Relaxed structures: P63/mmc Ti(10-10) on P42/mnm TiO2(100)

1 cell of Ti(10-10) on 1 of TiO2(100), with [1-210] along [001]; the film is strained by +0.9% and −1.1% in the plane and −0.1% along its normal. The learned potential PET-MAD placed the film on the substrate, for up to three pairs of terminations. DFT then relaxed up to 6 Å on each side of the interface, with the rest of the substrate held and the rest of the film rigid, and the same atoms of each slab alone.

The interface (16 O and 18 Ti atoms), relaxed in r2SCAN+rVV10:
34
Lattice="2.9574 0 0 0 4.5875 0 0 0 43.2" pbc="T T F"
O 2.956 1.715 6.879
Ti 1.475 2.211 7.854
O 0.003 3.413 8.636
O 1.48 1.005 9.222
Ti 2.948 4.555 10.096
O 1.478 3.74 10.991
O 0.001 1.45 11.505
Ti 1.479 2.294 12.409
O 0 3.192 13.307
O 1.479 0.898 13.805
Ti 0 0 14.703
O 1.479 3.689 15.601
O 0 1.396 16.099
Ti 1.479 2.294 16.997
O 0 3.192 17.895
O 1.479 0.898 18.393
Ti 0 0 19.291
O 1.479 3.615 20.164
O 0 1.266 20.828
Ti 1.479 2.328 21.538
O 0 3.314 22.436
O 1.478 1.326 23.388
Ti 0 0.037 23.726
O 1.479 4.017 25.031
Ti 1.478 1.998 25.36
Ti 2.957 4.253 26.47
Ti 2.956 1.965 27.962
Ti 1.477 4.273 28.964
Ti 1.479 1.97 30.631
Ti 0.001 4.263 31.455
Ti 2.948 1.973 33.158
Ti 1.47 4.266 33.953
Ti 1.461 1.969 35.562
Ti 2.94 4.266 36.35

The slab of P42/mnm TiO2(100) alone (16 O and 8 Ti atoms), relaxed in r2SCAN+rVV10:
24
Lattice="2.9574 0 0 0 4.5875 0 0 0 32" pbc="T T F"
O 2.956 1.715 7.03
Ti 1.475 2.211 8.005
O 0.003 3.413 8.787
O 1.48 1.005 9.374
Ti 2.948 4.555 10.247
O 1.478 3.74 11.142
O 0.001 1.45 11.656
Ti 1.479 2.294 12.56
O 0 3.192 13.458
O 1.479 0.898 13.956
Ti 0 0 14.854
O 1.479 3.689 15.752
O 0 1.396 16.25
Ti 1.479 2.294 17.148
O 0 3.192 18.046
O 1.479 0.898 18.544
Ti 0 0 19.442
O 1.479 3.733 20.342
O 0 1.436 20.86
Ti 1.481 2.263 21.757
O 0 3.297 22.621
O 1.479 1.103 23.205
Ti 0 4.502 23.999
O 1.479 4.002 24.971

The strained slab of P63/mmc Ti(10-10) alone (10 Ti atoms), relaxed in r2SCAN+rVV10:
10
Lattice="2.9574 0 0 0 4.5875 0 0 0 24" pbc="T T F"
Ti 1.469 1.938 6.596
Ti 2.948 4.23 7.413
Ti 2.945 1.937 9.056
Ti 1.469 4.231 9.871
Ti 1.471 1.936 11.583
Ti 2.95 4.23 12.408
Ti 2.941 1.94 14.111
Ti 1.462 4.233 14.906
Ti 1.453 1.936 16.515
Ti 2.932 4.232 17.302
